Relaxed point defects in Cd5Hg3P16 (P1)

Each is one defect in a periodic cell, named by the atoms that it adds and removes. Nearby atoms may have rearranged, and its site needn't be the most stable one. Unless it was free, the lattice is the bulk crystal's, which may come from another functional.

One P vacancy (Cd10Hg6P31, charge +1), relaxed in r2SCAN+rVV10:
47
Lattice="1.6561 7.5365 -7.7338 1.651 -7.5457 -7.744 -7.8258 -0.0077 -7.7417" pbc="T T T"
Hg -4.478 1.92 -20.136
P -4.235 -1.96 -20.028
P -3.019 -0.172 -19.699
P -2.294 -0.436 -17.642
Cd -0.083 0.726 -17.27
Cd -5.305 -5.683 -16.353
P -5.127 -1.806 -16.271
P -5.116 5.649 -16.302
P -3.835 -0.073 -16.09
Cd -5.644 1.951 -16.069
P -3.88 -3.582 -15.926
P -3.907 3.87 -15.858
P 0.897 0.251 -14.88
P -3.083 -3.276 -13.904
P -3.061 4.244 -13.861
Cd -2.772 -0.689 -13.788
Cd -0.971 -4.566 -13.361
Cd -0.87 3.077 -13.38
P -0.587 0.499 -13.284
P -5.971 -1.971 -12.444
P -4.559 -3.633 -12.304
Hg -5.992 1.956 -12.213
P -4.46 3.937 -12.21
P -4.705 -0.244 -12.05
P 0.168 0.109 -11.264
P 0.027 -3.941 -11.03
P 0.023 3.512 -10.936
Hg 1.559 -1.982 -10.763
P 1.404 1.851 -10.77
P -3.975 -0.565 -10.008
Cd -3.652 -3.135 -9.897
Cd -1.82 0.632 -9.651
Cd -3.495 4.518 -9.748
P -1.415 -4.229 -9.392
P -1.342 3.152 -9.232
P -5.421 -0.18 -8.415
P -0.646 -3.781 -7.368
P -0.266 2.618 -7.297
P -0.821 0.454 -7.177
P 0.587 -5.557 -6.964
Hg 0.767 -1.508 -6.948
Hg 1.069 6.165 -6.786
Cd -4.464 -0.718 -6.015
P -2.28 0.436 -5.558
P -1.492 0.109 -3.534
P -0.274 1.88 -3.165
Hg -0.099 -2.047 -3.087

One P vacancy (Cd10Hg6P31, charge -1, atomic moments summing to 1.1 μB), relaxed in r2SCAN+rVV10:
47
Lattice="1.6561 7.5365 -7.7338 1.651 -7.5457 -7.744 -7.8258 -0.0077 -7.7417" pbc="T T T"
P -4.266 -1.92 -20.18
Hg -4.523 1.918 -20.07
P -3.033 -0.169 -19.727
P -2.306 -0.486 -17.665
Cd -0.089 0.688 -17.26
Cd -5.263 -5.7 -16.373
P -5.081 -1.837 -16.204
P -5.087 5.708 -16.197
P -3.847 -0.04 -16.116
P -3.826 -3.604 -15.884
Cd -5.956 2.067 -15.776
P -3.939 3.87 -15.85
P 0.87 0.212 -14.841
P -2.993 -3.309 -13.864
Cd -2.814 -0.665 -13.761
P -3.116 4.231 -13.828
Cd -0.729 -4.516 -13.528
Cd -0.919 3.045 -13.368
P -0.584 0.493 -13.216
Hg -6.374 1.753 -13.023
P -5.833 -1.963 -12.389
P -4.486 -3.676 -12.27
P -4.647 3.847 -12.302
P -4.67 -0.162 -11.953
P 0.178 0.152 -11.163
P 0.094 -3.947 -11.051
P 0.07 3.595 -11.001
Hg 1.632 -1.945 -10.758
P 1.41 1.905 -10.63
P -3.834 -0.552 -9.918
Cd -3.608 4.499 -9.944
Cd -3.617 -3.133 -9.829
P -1.373 -4.275 -9.438
P -1.424 3.362 -9.412
Cd -1.671 0.728 -9.344
P -5.345 -0.167 -8.359
P -0.421 3.504 -7.473
P -0.655 -3.955 -7.373
P -0.528 0.278 -6.986
P 0.616 -5.678 -6.948
Hg 0.668 -1.869 -6.889
Hg 0.572 5.688 -6.911
Cd -4.385 -0.725 -5.96
P -2.162 0.428 -5.556
P -1.45 0.156 -3.492
P -0.159 1.895 -3.213
Hg -0.017 -1.95 -3.032

One P vacancy (Cd10Hg6P31, charge -3), loosely relaxed in r2SCAN+rVV10:
47
Lattice="1.6561 7.5365 -7.7338 1.651 -7.5457 -7.744 -7.8258 -0.0077 -7.7417" pbc="T T T"
P -4.269 -1.966 -20.159
Hg -4.532 1.918 -20.075
P -3.061 -0.178 -19.74
P -2.281 -0.449 -17.699
Cd -0.047 0.681 -17.28
Cd -5.256 -5.668 -16.425
P -5.114 -1.753 -16.161
P -3.788 -0.012 -16.112
P -5.131 5.759 -16.141
P -3.852 -3.539 -15.902
P -3.932 3.937 -15.873
Cd -5.726 1.98 -15.811
P 0.876 0.179 -14.848
P -3.014 -3.294 -13.877
P -3.106 4.249 -13.834
Cd -2.849 -0.642 -13.734
Cd -0.757 -4.511 -13.518
Cd -0.906 3.061 -13.366
P -0.586 0.496 -13.227
Hg -6.225 1.76 -13.144
P -5.875 -1.975 -12.385
P -4.499 -3.664 -12.269
P -4.587 3.865 -12.244
P -4.698 -0.174 -11.937
P 0.184 0.136 -11.18
P 0.105 -3.942 -11.053
P 0.052 3.594 -10.968
Hg 1.683 -1.968 -10.708
P 1.396 1.904 -10.631
P -3.859 -0.555 -9.919
Cd -3.578 4.546 -9.927
Cd -3.623 -3.123 -9.839
P -1.369 -4.276 -9.44
Cd -1.686 0.647 -9.375
P -1.443 3.314 -9.381
P -5.344 -0.138 -8.35
P -0.63 -3.965 -7.378
P -0.39 3.322 -7.444
P 0.627 -5.707 -6.971
P -0.662 0.33 -7.026
Hg 0.592 -1.782 -6.864
Hg 0.479 5.567 -6.857
Cd -4.44 -0.713 -5.954
P -2.25 0.427 -5.54
P -1.429 0.161 -3.519
P -0.128 1.909 -3.282
Hg 0.008 -1.969 -2.962

One P vacancy (Cd10Hg6P31, charge -2, atomic moments summing to 0.5 μB), relaxed in r2SCAN+rVV10:
47
Lattice="1.6561 7.5365 -7.7338 1.651 -7.5457 -7.744 -7.8258 -0.0077 -7.7417" pbc="T T T"
P -4.283 -1.973 -20.142
Hg -4.509 1.904 -20.07
P -3.042 -0.206 -19.751
P -2.302 -0.477 -17.695
Cd -0.085 0.69 -17.269
Cd -5.256 -5.681 -16.38
P -5.11 -1.773 -16.168
P -5.113 5.775 -16.151
P -3.816 -0.016 -16.122
P -3.849 -3.561 -15.911
P -3.959 3.918 -15.878
Cd -5.937 2.072 -15.784
P 0.867 0.207 -14.847
P -2.99 -3.317 -13.899
P -3.115 4.227 -13.859
Cd -2.823 -0.67 -13.777
Cd -0.722 -4.513 -13.547
Cd -0.912 3.055 -13.385
P -0.591 0.497 -13.223
Hg -6.358 1.747 -13.027
P -4.451 -3.705 -12.273
P -5.848 -2.034 -12.338
P -4.614 3.826 -12.304
P -4.685 -0.209 -11.982
P 0.179 0.14 -11.176
P 0.088 -3.943 -11.057
P 0.065 3.597 -11.004
Hg 1.646 -1.966 -10.69
P 1.404 1.9 -10.639
Cd -3.621 4.504 -9.951
P -3.838 -0.539 -9.95
Cd -3.633 -3.122 -9.842
P -1.379 -4.269 -9.438
Cd -1.666 0.722 -9.357
P -1.43 3.364 -9.414
P -5.32 -0.138 -8.369
P -0.412 3.512 -7.479
P -0.641 -3.944 -7.379
P 0.615 -5.68 -6.955
P -0.543 0.256 -6.998
Hg 0.692 -1.864 -6.796
Hg 0.574 5.688 -6.841
Cd -4.393 -0.726 -5.978
P -2.172 0.429 -5.56
P -1.45 0.148 -3.503
P -0.166 1.895 -3.224
Hg -0.015 -1.963 -2.944

One interstitial Hg atom (Cd10Hg7P32, charge +2), loosely relaxed in r2SCAN+rVV10:
49
Lattice="1.6561 7.5365 -7.7338 1.651 -7.5457 -7.744 -7.8258 -0.0077 -7.7417" pbc="T T T"
P -4.135 -1.882 -20.301
Hg -4.444 1.915 -20.171
P -2.981 -0.124 -19.713
P -2.28 -0.472 -17.655
Cd -0.076 0.656 -17.218
P -5.061 -1.939 -16.294
Cd -5.283 1.785 -16.259
P -5.116 5.557 -16.327
Cd -5.265 -5.724 -16.239
P -3.756 -0.206 -16.062
P -3.81 -3.667 -15.809
P -3.84 3.856 -15.829
P 0.889 0.189 -14.864
P -3.085 -3.302 -13.767
P -3.037 4.236 -13.821
Cd -2.781 -0.729 -13.679
Cd -0.932 -4.503 -13.291
Cd -0.928 2.997 -13.349
P -0.583 0.459 -13.245
P -5.923 -1.861 -12.491
Hg -6.091 1.983 -12.439
P -4.61 -3.585 -12.225
P -4.509 3.938 -12.239
P -4.692 -0.127 -11.98
P 0.494 0.028 -11.419
P 0.16 -4.036 -10.969
P 0.023 3.553 -10.976
Hg 1.948 -2.259 -10.913
P 1.374 1.871 -10.768
Cd -3.688 -3.14 -9.854
Hg -1.087 -1.468 -9.947
P -4.036 -0.502 -9.898
Cd -3.62 4.529 -9.845
P -1.374 -4.231 -9.364
P -1.417 3.421 -9.319
Cd -2.191 1.058 -9.154
P -5.495 -0.252 -8.296
P -0.664 -3.897 -7.29
P -0.67 3.676 -7.259
Hg 0.753 -1.746 -7.069
Hg 0.759 5.765 -7.053
P -0.823 0.239 -7.037
P 0.571 -5.656 -6.936
P 0.577 1.917 -6.935
Cd -4.395 -0.723 -5.965
P -2.258 0.492 -5.407
P -1.469 0.091 -3.405
Hg -0.024 -2.047 -3.177
P -0.172 1.801 -3.032

One interstitial Hg atom (Cd10Hg7P32, charge -2), relaxed in r2SCAN+rVV10:
49
Lattice="1.6561 7.5365 -7.7338 1.651 -7.5457 -7.744 -7.8258 -0.0077 -7.7417" pbc="T T T"
P -4.392 -2.026 -20.029
Hg -4.596 2 -20.012
P -3.216 -0.201 -19.797
P -2.355 -0.365 -17.807
Cd -0.16 0.75 -17.251
Cd -5.325 1.852 -16.342
Cd -5.297 -5.655 -16.237
P -3.81 -3.47 -16.193
P -5.139 -1.732 -16.186
P -5.202 5.675 -16.236
P -3.753 -0.061 -16.137
P -3.943 3.942 -15.845
P -2.139 -2.794 -14.944
P 0.771 0.156 -14.849
Hg -3.502 -5.264 -13.868
P -3.156 4.311 -13.835
Cd -2.91 -0.792 -13.674
Cd -0.869 -4.406 -13.383
Cd -1 3.071 -13.39
P -0.73 0.5 -13.267
Hg -6.171 1.943 -12.397
P -6.079 -1.963 -12.268
P -4.562 3.908 -12.219
P -4.699 -3.593 -12.105
P -4.792 -0.203 -12.03
P 0.005 0.146 -11.237
P -0.028 -3.903 -10.978
P -0.037 3.568 -11.003
P 1.264 1.858 -10.795
Hg 1.463 -1.874 -10.614
P -3.978 -0.548 -10.022
Cd -3.437 4.701 -9.983
Cd -3.744 -3.133 -9.835
Cd -1.864 0.711 -9.467
P -1.502 -4.216 -9.382
P -1.449 3.262 -9.385
P -5.463 -0.207 -8.472
P -0.571 3.567 -7.369
P -0.704 -3.934 -7.342
P -0.812 0.142 -7.116
P 0.612 1.79 -6.964
P 0.517 -5.7 -6.917
Hg 0.704 -1.872 -6.774
Hg 0.699 5.731 -6.8
Cd -4.523 -0.594 -6.031
P -2.252 0.505 -5.49
P -1.526 0.192 -3.432
Hg -0.22 -1.961 -2.977
P -0.295 1.966 -3.026

One interstitial Hg atom (Cd10Hg7P32, charge -4), relaxed in r2SCAN+rVV10:
49
Lattice="1.6561 7.5365 -7.7338 1.651 -7.5457 -7.744 -7.8258 -0.0077 -7.7417" pbc="T T T"
Hg -4.786 2.031 -20.326
P -4.414 -1.932 -20.216
P -3.19 -0.184 -19.816
Hg -2.736 2.319 -17.869
P -2.384 -0.556 -17.784
Cd -0.128 0.695 -17.466
Cd -5.233 -5.702 -16.222
P -5.11 -1.878 -16.161
Cd -5.119 1.932 -16.133
P -3.717 -0.232 -16.003
P -5.054 5.814 -15.954
P -3.825 -3.612 -15.927
P -3.731 4.1 -15.618
P 0.717 0.159 -15.115
P -3.068 -3.329 -13.896
Cd -2.537 -0.777 -13.76
P -3.069 4.281 -13.547
Cd -0.969 -4.647 -13.311
Cd -1.002 2.786 -13.223
P -0.393 0.315 -13.095
P -5.997 -1.792 -12.683
Hg -6.288 1.896 -12.586
P -4.69 -0.101 -12.532
P -4.665 -3.512 -12.443
P -4.734 3.897 -12.204
P 0.13 -3.929 -11.025
P 0.152 3.654 -10.965
P 0.1 0.193 -10.823
Hg 1.621 -1.863 -10.695
P 1.417 1.888 -10.63
P -4.352 -0.141 -10.15
Cd -3.502 -2.488 -9.851
Cd -3.661 4.472 -9.934
P -1.497 -4.186 -9.562
Cd -2.085 0.811 -9.621
P -1.452 3.364 -9.512
P -5.358 -0.075 -7.981
P -0.894 -4.002 -7.431
P -0.904 0.202 -7.358
P -0.817 3.577 -7.412
P 0.429 -5.724 -7.178
Hg 0.442 -1.896 -7.06
P 0.478 1.854 -7.129
Hg 0.522 5.701 -7.014
Cd -4.399 -0.671 -5.695
P -2.137 0.388 -5.441
P -1.398 0.101 -3.368
P -0.196 1.885 -3.017
Hg 0.369 -2.002 -2.885

One interstitial Hg atom (Cd10Hg7P32, charge -1, atomic moments summing to 0.6 μB), relaxed in r2SCAN+rVV10:
49
Lattice="1.6561 7.5365 -7.7338 1.651 -7.5457 -7.744 -7.8258 -0.0077 -7.7417" pbc="T T T"
P -4.378 -2.007 -20.066
Hg -4.699 1.904 -20.033
P -3.198 -0.193 -19.798
P -2.348 -0.387 -17.802
Cd -0.167 0.746 -17.256
Cd -5.321 1.858 -16.327
Cd -5.307 -5.646 -16.242
P -3.825 -3.487 -16.2
P -5.145 -1.744 -16.228
P -5.197 5.709 -16.239
P -3.761 -0.069 -16.148
P -3.942 3.964 -15.883
P -2.176 -2.831 -14.908
P 0.771 0.158 -14.86
P -3.156 4.319 -13.869
Hg -3.555 -5.174 -13.768
Cd -2.898 -0.762 -13.698
Cd -0.856 -4.427 -13.376
Cd -1.001 3.081 -13.389
P -0.725 0.512 -13.283
Hg -6.152 1.934 -12.386
P -6.031 -2.012 -12.282
P -4.566 3.917 -12.252
P -4.777 -0.223 -12.019
P -4.79 -3.699 -11.944
P -0.014 0.131 -11.248
P -0.003 -3.912 -10.982
P -0.031 3.575 -11.004
P 1.231 1.843 -10.76
Hg 1.472 -1.872 -10.67
P -3.971 -0.51 -10.003
Cd -3.464 4.672 -9.996
Cd -3.658 -3.056 -9.776
Cd -1.838 0.718 -9.457
P -1.471 -4.227 -9.381
P -1.454 3.275 -9.39
P -5.453 -0.167 -8.448
P -0.586 3.579 -7.373
P -0.695 -3.927 -7.34
P -0.774 0.142 -7.113
P 0.519 -5.703 -6.928
P 0.615 1.818 -6.95
Hg 0.745 -1.879 -6.811
Hg 0.675 5.725 -6.82
Cd -4.515 -0.594 -6.023
P -2.247 0.502 -5.522
P -1.54 0.191 -3.454
Hg -0.219 -1.931 -2.976
P -0.29 1.944 -3.035

One interstitial Cd atom (Cd11Hg6P32, charge +2), relaxed in r2SCAN+rVV10:
49
Lattice="1.6561 7.5365 -7.7338 1.651 -7.5457 -7.744 -7.8258 -0.0077 -7.7417" pbc="T T T"
P -4.183 -1.887 -20.267
Hg -4.474 1.898 -20.204
P -3 -0.132 -19.72
P -2.287 -0.482 -17.67
Cd -0.075 0.612 -17.188
Cd -5.245 -5.745 -16.311
P -5.07 -1.927 -16.329
Cd -5.259 1.799 -16.315
P -5.079 5.609 -16.333
P -3.757 -0.205 -16.075
P -3.834 -3.665 -15.837
P -3.85 3.872 -15.828
P 0.849 0.142 -14.809
P -3.09 -3.306 -13.802
P -3.054 4.238 -13.812
Cd -2.779 -0.736 -13.711
Cd -0.932 -4.508 -13.338
Cd -0.932 2.996 -13.327
P -0.616 0.446 -13.186
P -5.907 -1.883 -12.451
Hg -6.093 1.952 -12.507
P -4.609 -3.624 -12.256
P -4.543 3.927 -12.24
P -4.662 -0.143 -11.994
P 0.231 0.122 -11.188
P 0.112 -3.984 -10.983
Hg 1.783 -2.06 -10.955
P 0.038 3.605 -10.973
P 1.401 1.926 -10.798
Cd -3.717 -3.179 -9.88
P -3.93 -0.525 -9.94
Cd -3.642 4.513 -9.852
Cd -0.98 -1.578 -9.409
Cd -2.013 1.07 -9.423
P -1.388 -4.222 -9.335
P -1.4 3.473 -9.319
P -5.401 -0.23 -8.338
P -0.619 -3.955 -7.251
P -0.636 3.638 -7.263
P -0.84 0.19 -7.069
P 0.599 -5.743 -6.976
Hg 0.835 -1.779 -6.993
P 0.584 1.843 -7.001
Hg 0.793 5.751 -7.045
Cd -4.422 -0.725 -5.96
P -2.28 0.487 -5.433
P -1.465 0.152 -3.419
Hg -0.034 -1.987 -3.154
P -0.177 1.883 -3.089

One interstitial Cd atom (Cd11Hg6P32, charge -2), loosely relaxed in r2SCAN+rVV10:
49
Lattice="1.6561 7.5365 -7.7338 1.651 -7.5457 -7.744 -7.8258 -0.0077 -7.7417" pbc="T T T"
P -4.317 -1.873 -20.164
Hg -4.595 1.921 -20.21
P -3.044 -0.138 -19.763
P -2.254 -0.508 -17.749
Cd -0.179 0.818 -17.311
Cd -5.175 -5.664 -16.294
Cd -5.133 1.863 -16.303
P -5.037 5.636 -16.292
P -5.039 -1.894 -16.239
P -3.68 -0.194 -16.11
P -3.753 -3.602 -15.843
P -3.76 3.937 -15.819
P 0.909 0.166 -15.126
P -3.078 -3.286 -13.748
Cd -2.745 -0.59 -13.669
P -3.087 4.271 -13.75
Cd -0.987 -4.778 -13.399
Cd -0.965 2.938 -13.353
Cd -0.069 -2.156 -13.205
P -0.413 0.436 -13.164
Hg -6.306 2.026 -12.514
P -5.971 -1.879 -12.404
P -4.652 -3.614 -12.211
P -4.639 3.942 -12.226
P -4.747 -0.108 -12.012
P 0.07 3.604 -11.069
P -0.012 -3.968 -10.896
P 0.136 0.225 -10.892
Hg 1.585 -1.915 -10.702
P 1.419 1.939 -10.725
P -3.944 -0.497 -10
Cd -3.587 -3.055 -9.882
Cd -3.568 4.489 -9.882
Cd -1.869 0.802 -9.486
P -1.385 3.316 -9.484
P -1.445 -4.216 -9.275
P -5.368 -0.188 -8.356
P -0.593 3.499 -7.45
P -0.774 0.074 -7.287
P -0.672 -3.975 -7.232
P 0.613 -5.739 -7.06
P 0.641 1.707 -7.098
Hg 0.757 -1.898 -6.953
Hg 0.808 5.722 -7.047
Cd -4.384 -0.673 -5.951
P -2.107 0.324 -5.481
P -1.51 0.177 -3.311
Hg -0.095 -1.921 -3.056
P -0.253 1.915 -2.993

One interstitial Cd atom (Cd11Hg6P32, charge -4), relaxed in r2SCAN+rVV10:
49
Lattice="1.6561 7.5365 -7.7338 1.651 -7.5457 -7.744 -7.8258 -0.0077 -7.7417" pbc="T T T"
Hg -4.659 1.93 -20.307
P -4.361 -1.954 -20.237
P -3.102 -0.22 -19.98
Cd -2.803 2.237 -17.879
P -2.426 -0.458 -17.814
Cd -0.138 0.686 -17.396
Cd -5.176 -5.686 -16.2
P -5.06 -1.884 -16.16
Cd -5.147 1.905 -16.141
P -5.043 5.761 -15.987
P -3.741 -3.603 -15.94
P -3.72 -0.213 -15.911
P -3.721 4.04 -15.624
P 0.788 0.141 -15.057
P -2.997 -3.341 -13.898
Cd -2.569 -0.804 -13.69
P -3.061 4.242 -13.545
Cd -0.946 -4.746 -13.297
Cd -0.956 2.836 -13.248
P -0.429 0.343 -13.134
P -5.96 -1.861 -12.618
Hg -6.276 1.884 -12.554
P -4.583 -3.567 -12.418
P -4.681 -0.14 -12.395
P -4.689 3.881 -12.161
P 0.152 -3.972 -11.02
P 0.128 0.135 -10.955
P 0.191 3.598 -10.981
Hg 1.673 -1.913 -10.709
P 1.451 1.829 -10.675
P -4.237 -0.228 -10.096
Cd -3.547 -2.637 -9.888
Cd -3.575 4.572 -9.931
Cd -1.976 0.775 -9.646
P -1.476 -4.215 -9.54
P -1.421 3.326 -9.527
P -5.341 -0.116 -8.025
P -0.842 -4.003 -7.406
P -0.834 0.156 -7.396
P -0.807 3.536 -7.41
P 0.483 -5.716 -7.13
Hg 0.547 -1.913 -7.064
P 0.509 1.825 -7.117
Hg 0.545 5.632 -6.992
Cd -4.261 -0.738 -5.77
P -2.027 0.312 -5.41
P -1.386 0.078 -3.252
P -0.17 1.852 -2.971
Hg 0.297 -2.027 -2.89

One interstitial Cd atom (Cd11Hg6P32, charge +1, atomic moments summing to 0.6 μB), relaxed in r2SCAN+rVV10:
49
Lattice="1.6561 7.5365 -7.7338 1.651 -7.5457 -7.744 -7.8258 -0.0077 -7.7417" pbc="T T T"
P -4.234 -1.915 -20.202
Hg -4.466 1.925 -20.183
P -3.021 -0.153 -19.74
P -2.291 -0.497 -17.697
Cd -0.063 0.552 -17.22
Cd -5.245 -5.721 -16.301
P -5.094 -1.888 -16.276
Cd -5.262 1.819 -16.302
P -5.09 5.651 -16.273
P -3.746 -0.187 -16.087
P -3.839 -3.634 -15.859
P -3.844 3.906 -15.848
P 0.883 0.135 -14.858
P -3.077 -3.287 -13.824
P -3.067 4.252 -13.818
Cd -2.764 -0.71 -13.717
Cd -0.928 3.017 -13.355
Cd -0.934 -4.516 -13.348
P -0.582 0.472 -13.265
Hg -6.102 1.949 -12.476
P -5.915 -1.919 -12.411
P -4.565 -3.623 -12.251
P -4.55 3.922 -12.235
P -4.684 -0.155 -12.025
P 0.189 0.185 -11.235
P 0.081 -4.002 -10.982
P 0.056 3.625 -10.992
Hg 1.703 -1.989 -10.865
P 1.419 1.941 -10.807
P -3.944 -0.497 -9.965
Cd -3.653 -3.129 -9.87
Cd -3.63 4.503 -9.859
Cd -1.931 0.996 -9.486
P -1.416 -4.366 -9.369
Cd -0.98 -1.649 -9.376
P -1.398 3.433 -9.357
P -5.395 -0.196 -8.336
P -0.638 -3.984 -7.309
P -0.655 3.631 -7.292
P -0.819 0.202 -7.069
P 0.616 -5.739 -6.971
P 0.591 1.86 -6.98
Hg 0.774 5.709 -6.97
Hg 0.797 -1.803 -6.916
Cd -4.414 -0.711 -5.966
P -2.256 0.482 -5.435
P -1.456 0.135 -3.433
Hg -0.02 -1.971 -3.073
P -0.191 1.878 -3.075

One interstitial P atom (Cd10Hg6P33, charge +1), loosely relaxed in r2SCAN+rVV10:
49
Lattice="1.6561 7.5365 -7.7338 1.651 -7.5457 -7.744 -7.8258 -0.0077 -7.7417" pbc="T T T"
Hg -4.366 1.915 -20.299
P -4.253 -1.95 -20.196
P -3.024 -0.188 -19.719
P -2.287 -0.527 -17.668
Cd -0.226 0.83 -17.156
Cd -5.255 -5.759 -16.397
Cd -5.262 1.863 -16.431
P -4.894 5.608 -16.334
P -5.16 -1.887 -16.225
P -3.787 -0.183 -16.106
P -3.887 -3.639 -15.926
P -3.718 3.852 -15.734
P 0.902 0.082 -14.891
P -3.017 -3.311 -13.956
Cd -2.762 -0.749 -13.777
P -3.04 4.255 -13.709
Cd -0.989 2.84 -13.47
Cd -0.822 -4.366 -13.369
P -0.545 0.343 -13.257
Hg -6.044 1.918 -12.509
P -4.364 -3.681 -12.279
P -5.721 -1.957 -12.279
P -4.541 3.91 -12.164
P -4.561 -0.144 -11.927
P 0.233 0.125 -11.218
P 0.072 -3.895 -10.953
P -0.355 3.323 -10.981
Hg 0.465 5.612 -11.005
P 1.374 1.978 -10.93
Hg 1.669 -1.948 -10.806
P -6.65 -2.876 -10.549
P -3.777 -0.557 -9.929
Cd -3.552 -3.13 -9.817
Cd -3.605 4.463 -9.806
Cd -1.594 0.503 -9.399
P -1.348 -4.19 -9.295
P -1.574 3.078 -9.201
P -5.284 -0.171 -8.407
P -0.555 3.567 -7.309
P -0.6 -3.977 -7.243
Hg 0.874 5.68 -7.059
P 0.63 -5.778 -7.016
P -0.732 0.091 -7.011
P 0.666 1.768 -6.994
Hg 0.805 -1.891 -6.74
Cd -4.425 -0.709 -5.949
P -2.311 0.606 -5.58
P -1.7 0.389 -3.503
P -0.222 1.948 -3.149

One interstitial P atom (Cd10Hg6P33, charge -1), loosely relaxed in r2SCAN+rVV10:
49
Lattice="1.6561 7.5365 -7.7338 1.651 -7.5457 -7.744 -7.8258 -0.0077 -7.7417" pbc="T T T"
P -4.234 -1.897 -20.208
Hg -4.326 1.756 -20.207
P -2.887 -0.236 -19.737
P -2.191 -0.602 -17.687
Cd -0.018 0.61 -17.285
Cd -5.283 -5.761 -16.388
P -5.044 -1.959 -16.412
Cd -5.295 1.759 -16.385
P -5.113 5.62 -16.328
P -3.717 -0.247 -16.161
P -3.813 -3.706 -15.952
P -3.905 3.86 -15.911
P 0.904 0.212 -14.877
P -3.077 -3.362 -13.904
P -3.125 4.178 -13.862
Cd -2.754 -0.79 -13.782
Cd -0.9 -4.589 -13.453
Cd -1.036 2.877 -13.366
P -0.577 0.397 -13.279
P -4.623 -3.617 -12.382
P -5.836 -1.807 -12.421
Hg -6.057 1.89 -12.427
P -4.586 3.917 -12.266
P -4.535 -0.143 -11.95
P 0.064 -3.985 -11.156
P 0.185 0.124 -11.235
Hg 1.589 -2.006 -10.952
P 0.03 3.556 -11.025
P 1.435 1.884 -10.913
Cd -3.756 -3.185 -10.027
P -3.846 -0.574 -9.91
Cd -3.546 4.378 -9.902
P -1.572 -4.403 -9.71
Cd -1.697 0.666 -9.487
P -1.366 3.245 -9.357
P -5.385 -0.233 -8.383
P -1.806 -3.319 -7.913
P -0.616 3.601 -7.318
P -0.685 0.142 -7.162
Hg 1.055 -1.637 -6.977
P 0.65 1.843 -6.96
Hg 0.765 5.759 -7.006
P 0.671 -5.668 -6.948
P -0.268 -3.807 -6.45
Cd -4.347 -0.824 -6.061
P -2.193 0.395 -5.586
P -1.439 0.088 -3.555
Hg -0.022 -2.035 -3.161
P -0.234 1.876 -3.152

One interstitial P atom (Cd10Hg6P33, charge -3), loosely relaxed in r2SCAN+rVV10:
49
Lattice="1.6561 7.5365 -7.7338 1.651 -7.5457 -7.744 -7.8258 -0.0077 -7.7417" pbc="T T T"
P -4.286 -1.898 -20.263
Hg -4.499 1.969 -20.246
P -3.053 -0.147 -19.873
Hg -5.469 -2.744 -18.22
P -2.377 -0.409 -17.751
Cd -0.21 0.771 -17.396
Cd -5.217 -5.464 -16.446
Cd -5.326 1.77 -16.376
P -5.271 5.635 -16.324
P -5.027 -1.669 -16.001
P -3.61 -0.05 -15.953
P -3.932 3.94 -16.04
P -3.807 -3.474 -15.653
P 0.968 0.262 -15.163
P -3.128 4.234 -14
P -3.098 -3.283 -13.586
P -0.466 0.512 -13.558
Cd -0.991 3.006 -13.52
Cd -0.938 -4.489 -13.27
Cd -2.444 -0.948 -12.819
P -6.003 -1.921 -12.38
Hg -6.178 2 -12.447
P -4.55 3.959 -12.332
P -4.634 -3.59 -12.072
P -4.802 -0.139 -11.958
P 0.695 -0.064 -11.802
P -0.106 3.475 -11.061
P 0.118 -3.899 -10.972
P 1.333 1.839 -10.901
P -0.889 -1.054 -10.691
P -4.156 -0.381 -9.858
Cd -3.79 4.562 -9.867
Cd -3.561 -2.885 -9.799
P -1.439 -4.232 -9.452
Cd -1.946 0.829 -9.439
P -1.587 3.326 -9.414
P -5.677 -0.146 -8.334
P -0.683 -3.891 -7.419
P -0.792 3.627 -7.363
P 0.643 -5.588 -7.094
P -0.877 0.229 -7.124
P 0.517 1.91 -7.002
Hg 0.615 5.696 -6.97
Hg 0.649 -1.758 -6.916
Cd -4.499 -0.757 -6.125
P -2.361 0.489 -5.555
P -1.643 0.053 -3.559
Hg -0.202 -2.066 -3.125
P -0.351 1.763 -3.13

Hg in place of one P atom (Cd10Hg7P31, charge -1), relaxed in r2SCAN+rVV10:
48
Lattice="1.6561 7.5365 -7.7338 1.651 -7.5457 -7.744 -7.8258 -0.0077 -7.7417" pbc="T T T"
P -4.317 -2.005 -20.076
Hg -4.601 1.958 -20.131
P -3.17 -0.17 -19.726
P -2.255 -0.476 -17.749
Cd -0.032 0.666 -17.261
Cd -5.3 -5.674 -16.467
P -5.111 -1.747 -16.169
P -5.093 5.777 -16.154
P -3.645 -0.135 -16.083
Cd -5.125 1.927 -16.003
P -3.911 -3.564 -15.905
P -3.779 4.049 -15.871
P 0.879 0.137 -14.846
P -3.1 -3.335 -13.871
P -3.001 4.363 -13.845
Cd -2.714 -0.756 -13.69
Cd -0.887 -4.497 -13.442
Cd -0.816 3.126 -13.411
P -0.56 0.537 -13.228
Hg -5.782 1.875 -12.88
P -5.897 -1.985 -12.273
P -4.483 3.937 -12.284
P -4.536 -3.684 -12.241
P -4.634 -0.234 -11.97
P 0.183 0.19 -11.171
P 0.1 -3.946 -11.058
P 0.063 3.63 -10.963
Hg 1.562 -1.934 -10.649
P 1.409 1.947 -10.613
Cd -3.508 -3.06 -9.873
P -3.872 -0.512 -9.948
Cd -3.661 4.535 -9.897
Cd -1.766 0.81 -9.508
P -1.343 -4.299 -9.426
P -1.501 3.398 -9.436
P -5.354 -0.09 -8.373
P -0.557 -3.953 -7.396
P -0.75 3.701 -7.429
P -1.382 -0.52 -7.199
Hg 0.287 1.389 -7.14
P 0.633 -5.742 -7.006
Hg 0.694 5.643 -6.801
Hg 0.799 -1.722 -6.715
Cd -4.569 -0.592 -5.924
P -2.354 0.448 -5.469
P -1.413 0.191 -3.509
P -0.099 1.94 -3.328
Hg -0.067 -1.924 -2.906
